Relaxed structures: F-43m SiC(110) on Fm-3m SrO(100)

6 cells of SiC(110) on 6 of SrO(100), with [1-1-2] along [001]; the film is strained by +2.5% and −3.4% in the plane and +0.6% along its normal. The learned potential PET-MAD placed the film on the substrate, for up to three pairs of terminations. DFT then relaxed up to 6 Å on each side of the interface, with the rest of the substrate held and the rest of the film rigid, and the same atoms of each slab alone.

The interface (72 C, 42 O, 72 Si and 42 Sr atoms), relaxed in r2SCAN+rVV10:
228
Lattice="3.6408 3.6408 0 -10.9224 10.9224 0 0 0 50.4" pbc="T T F"
Sr 0 0 7.639
Sr -3.641 3.641 7.639
Sr 0 3.641 7.639
Sr -7.282 7.282 7.639
Sr -3.641 7.282 7.639
Sr -7.282 10.922 7.639
O -1.821 5.457 7.71
O 1.819 5.457 7.71
O -5.462 9.098 7.71
O -1.821 9.098 7.71
O -9.103 12.738 7.71
O -5.462 12.738 7.71
O -0.001 0.001 10.19
Sr -1.82 1.822 10.189
Sr 1.821 1.822 10.189
O -3.642 3.642 10.19
O -0.001 3.642 10.19
Sr -5.461 5.463 10.189
Sr -1.82 5.463 10.189
O -7.283 7.283 10.19
O -3.642 7.283 10.19
Sr -9.102 9.104 10.189
Sr -5.461 9.104 10.189
O -7.283 10.924 10.19
Sr 0 0 12.77
O -1.82 1.82 12.77
O 1.82 1.82 12.77
Sr -3.641 3.641 12.77
Sr 0 3.641 12.77
O -5.461 5.461 12.77
O -1.82 5.461 12.77
Sr -7.282 7.282 12.77
Sr -3.641 7.282 12.77
O -9.102 9.102 12.77
O -5.461 9.102 12.77
Sr -7.282 10.922 12.77
O 0 0 15.345
Sr -1.82 1.82 15.345
Sr 1.82 1.82 15.345
O -3.641 3.641 15.345
O 0 3.641 15.345
Sr -5.461 5.461 15.345
Sr -1.82 5.461 15.345
O -7.282 7.282 15.345
O -3.641 7.282 15.345
Sr -9.102 9.102 15.345
Sr -5.461 9.102 15.345
O -7.282 10.922 15.345
Sr 0 0 17.919
O -1.82 1.82 17.919
O 1.82 1.82 17.919
Sr -3.641 3.641 17.919
Sr 0 3.641 17.919
O -5.461 5.461 17.919
O -1.82 5.461 17.919
Sr -7.282 7.282 17.919
Sr -3.641 7.282 17.919
O -9.102 9.102 17.919
O -5.461 9.102 17.919
Sr -7.282 10.922 17.919
Sr -9.098 9.123 20.407
Sr -5.503 9.076 20.432
O -7.278 10.943 20.42
O -3.663 10.862 20.445
O 0.004 0.126 20.476
Sr -1.769 1.828 20.476
Sr -1.84 5.44 20.507
O -3.634 7.163 20.536
Sr -9.045 12.786 20.488
O -0.013 3.719 20.583
Sr -1.88 9.063 20.563
O 0.04 7.199 20.717
O -9.064 9.103 22.748
O -5.647 9.069 22.811
O -8.86 12.856 22.853
O -1.994 8.959 22.987
Sr -3.839 10.945 23.03
Sr -7.239 10.955 22.972
Sr -4.025 7.411 23.244
Sr -10.577 10.874 23.226
Sr 0.347 3.559 23.385
Sr -0.292 7.326 23.444
O -1.139 1.792 24.028
O -1.568 5.098 24.076
Si -1.647 1.758 25.632
Si -2.13 4.831 25.661
C -8.931 11.483 25.743
C -2.842 3.143 25.78
C 1.394 3.656 25.786
C -3.451 6.161 25.763
C -8.299 8.472 25.816
C -4.042 9.14 25.821
Si -8.46 13.198 26.024
Si -2.881 7.793 26.12
Si -7.807 10.15 26.118
Si -3.516 10.787 26.17
C -0.461 1.855 27.222
C -1.015 4.929 27.243
Si 0.292 3.549 27.26
Si -4.48 5.994 27.302
Si -0.216 6.596 27.263
Si -5.136 9.013 27.334
Si -10.065 11.429 27.278
Si -5.781 12.027 27.319
C -7.131 13.356 27.309
C -5.846 7.325 27.392
C -1.58 7.954 27.364
C -6.496 10.336 27.367
Si -1.506 1.732 28.821
Si -2.07 4.771 28.823
C -2.848 3.087 28.868
C 1.358 3.68 28.859
C -3.445 6.121 28.879
Si -6.967 7.198 28.94
Si -2.688 7.806 28.916
C -8.348 8.532 28.891
C -4.075 9.15 28.899
Si -7.605 10.227 28.928
C -8.97 11.56 28.863
Si -8.222 13.261 28.895
C -0.446 1.862 30.405
Si 0.315 3.558 30.412
C -1.04 4.904 30.411
Si -4.508 5.979 30.42
Si -0.261 6.585 30.408
C -5.884 7.327 30.444
C -1.631 7.938 30.44
Si -5.137 9.017 30.437
C -6.507 10.357 30.434
Si -10.016 11.45 30.424
Si -5.761 12.053 30.437
C -7.122 13.389 30.421
Si -1.501 1.736 31.973
C -2.864 3.077 31.972
C 1.384 3.684 31.972
Si -2.108 4.77 31.973
C -3.47 6.111 31.972
Si -6.962 7.197 31.973
Si -2.714 7.804 31.973
C -8.325 8.538 31.972
C -4.077 9.145 31.972
Si -7.569 10.231 31.973
C -8.931 11.572 31.972
Si -8.176 13.265 31.973
C -0.436 1.863 33.519
Si 0.32 3.557 33.52
C -1.043 4.897 33.519
Si -4.535 5.984 33.52
Si -0.287 6.591 33.52
C -5.897 7.325 33.519
C -1.65 7.931 33.519
Si -5.142 9.018 33.52
C -6.504 10.359 33.519
Si -9.996 11.445 33.52
Si -5.748 12.052 33.52
C -7.111 13.393 33.519
Si -1.501 1.736 35.066
C -2.864 3.077 35.066
C 1.384 3.684 35.066
Si -2.108 4.77 35.066
C -3.47 6.111 35.066
Si -6.962 7.197 35.066
Si -2.714 7.804 35.066
C -8.325 8.538 35.066
C -4.077 9.145 35.066
Si -7.569 10.231 35.066
C -8.931 11.572 35.066
Si -8.176 13.265 35.066
C -0.436 1.863 36.613
Si 0.32 3.557 36.613
C -1.043 4.897 36.613
Si -4.535 5.984 36.613
Si -0.287 6.591 36.613
C -5.897 7.325 36.613
C -1.65 7.931 36.613
Si -5.142 9.018 36.613
C -6.504 10.359 36.613
Si -9.996 11.445 36.613
Si -5.748 12.052 36.613
C -7.111 13.393 36.613
Si -1.499 1.736 38.158
C -2.861 3.077 38.154
C 1.387 3.683 38.154
Si -2.106 4.77 38.158
C -3.468 6.111 38.154
Si -6.96 7.197 38.158
Si -2.712 7.804 38.158
C -8.322 8.538 38.154
C -4.075 9.145 38.154
Si -7.567 10.231 38.158
C -8.929 11.572 38.154
Si -8.174 13.265 38.158
C -0.441 1.863 39.708
Si 0.316 3.556 39.681
C -1.048 4.897 39.708
Si -4.538 5.983 39.681
Si -0.29 6.59 39.681
C -5.902 7.324 39.708
C -1.655 7.931 39.708
Si -5.145 9.017 39.681
C -6.509 10.358 39.708
Si -9.999 11.444 39.681
Si -5.752 12.051 39.681
C -7.116 13.392 39.708
Si -1.499 1.734 41.294
C -2.84 3.079 41.257
C 1.408 3.686 41.257
Si -2.106 4.768 41.294
C -3.447 6.113 41.257
Si -6.96 7.195 41.294
Si -2.713 7.801 41.294
C -8.301 8.54 41.257
C -4.054 9.147 41.257
Si -7.567 10.229 41.294
C -8.908 11.575 41.257
Si -8.174 13.263 41.294
Si 0.096 3.531 42.548
Si -4.759 5.958 42.548
Si -0.511 6.565 42.548
Si -5.365 8.992 42.548
Si -10.22 11.419 42.548
Si -5.972 12.026 42.548
C -0.4 1.861 42.784
C -1.007 4.895 42.784
C -5.861 7.322 42.784
C -1.614 7.929 42.784
C -6.468 10.356 42.784
C -7.075 13.39 42.784

The strained slab of F-43m SiC(110) alone (72 C and 72 Si atoms), relaxed in r2SCAN+rVV10:
144
Lattice="3.6408 3.6408 0 -10.9224 10.9224 0 0 0 30.24" pbc="T T F"
C -2.838 3.048 6.605
C 1.41 3.655 6.605
C -3.446 6.081 6.604
C -8.298 8.509 6.604
C -4.051 9.115 6.604
C -8.904 11.544 6.604
Si -2.315 4.721 6.84
Si 1.933 5.328 6.84
Si -2.921 7.754 6.839
Si -7.775 10.183 6.839
Si -3.528 10.789 6.839
Si -8.381 13.217 6.841
C -0.412 1.845 8.143
Si 0.323 3.535 8.104
C -1.02 4.88 8.144
Si -4.532 5.962 8.103
Si -0.284 6.569 8.104
C -5.874 7.308 8.143
C -1.627 7.914 8.142
Si -5.138 8.997 8.104
C -6.48 10.342 8.143
Si -9.992 11.424 8.103
Si -5.743 12.031 8.103
C -7.086 13.375 8.144
Si -1.506 1.722 9.718
C -2.873 3.065 9.699
C 1.376 3.671 9.698
Si -2.113 4.756 9.718
C -3.48 6.099 9.697
Si -6.967 7.183 9.718
Si -2.719 7.789 9.718
C -8.334 8.527 9.699
C -4.086 9.132 9.698
Si -7.573 10.217 9.717
C -8.941 11.558 9.699
Si -8.181 13.249 9.717
Si 0.325 3.546 11.248
Si -4.529 5.973 11.248
Si -0.283 6.58 11.249
Si -5.136 9.007 11.249
Si -9.992 11.433 11.249
Si -5.743 12.04 11.249
C -0.433 1.855 11.253
C -1.04 4.888 11.253
C -5.894 7.316 11.252
C -1.647 7.923 11.253
C -6.501 10.349 11.253
C -7.108 13.382 11.252
Si -1.5 1.726 12.8
C -2.863 3.067 12.799
C 1.385 3.674 12.799
Si -2.107 4.76 12.8
C -3.47 6.101 12.799
Si -6.961 7.187 12.8
Si -2.714 7.794 12.8
C -8.324 8.528 12.799
C -4.076 9.135 12.799
Si -7.568 10.221 12.8
C -8.931 11.562 12.799
Si -8.175 13.255 12.8
C -0.436 1.853 14.346
Si 0.32 3.546 14.347
C -1.042 4.887 14.346
Si -4.534 5.973 14.347
Si -0.287 6.58 14.347
C -5.897 7.314 14.346
C -1.649 7.921 14.346
Si -5.141 9.008 14.347
C -6.504 10.348 14.346
Si -9.995 11.435 14.347
Si -5.748 12.041 14.347
C -7.11 13.382 14.346
Si -1.5 1.726 15.893
C -2.863 3.067 15.893
C 1.385 3.674 15.893
Si -2.107 4.76 15.893
C -3.47 6.101 15.893
Si -6.961 7.187 15.893
Si -2.714 7.794 15.893
C -8.324 8.528 15.893
C -4.076 9.135 15.893
Si -7.568 10.221 15.893
C -8.931 11.562 15.893
Si -8.175 13.255 15.893
C -0.436 1.853 17.439
Si 0.32 3.546 17.44
C -1.042 4.887 17.439
Si -4.534 5.973 17.44
Si -0.287 6.58 17.44
C -5.897 7.314 17.439
C -1.649 7.921 17.439
Si -5.141 9.008 17.44
C -6.504 10.348 17.439
Si -9.995 11.435 17.44
Si -5.748 12.041 17.44
C -7.11 13.382 17.439
Si -1.498 1.726 18.985
C -2.86 3.066 18.981
C 1.387 3.673 18.981
Si -2.105 4.76 18.985
C -3.467 6.1 18.981
Si -6.959 7.187 18.985
Si -2.712 7.794 18.985
C -8.321 8.527 18.981
C -4.074 9.134 18.981
Si -7.566 10.221 18.985
C -8.928 11.562 18.981
Si -8.173 13.255 18.985
C -0.44 1.853 20.534
Si 0.317 3.546 20.507
C -1.047 4.886 20.534
Si -4.537 5.973 20.507
Si -0.29 6.58 20.507
C -5.902 7.314 20.534
C -1.654 7.92 20.534
Si -5.144 9.007 20.507
C -6.508 10.348 20.534
Si -9.998 11.434 20.507
Si -5.751 12.041 20.507
C -7.115 13.382 20.534
Si -1.498 1.723 22.12
C -2.839 3.069 22.084
C 1.408 3.676 22.084
Si -2.105 4.757 22.12
C -3.446 6.103 22.084
Si -6.96 7.184 22.12
Si -2.712 7.791 22.12
C -8.3 8.53 22.084
C -4.053 9.137 22.084
Si -7.566 10.218 22.12
C -8.907 11.564 22.084
Si -8.173 13.252 22.12
Si 0.096 3.521 23.375
Si -4.758 5.948 23.375
Si -0.51 6.555 23.375
Si -5.365 8.982 23.375
Si -10.219 11.409 23.375
Si -5.971 12.016 23.375
C -0.4 1.851 23.611
C -1.006 4.885 23.611
C -5.861 7.312 23.611
C -1.613 7.919 23.611
C -6.467 10.346 23.611
C -7.074 13.38 23.611
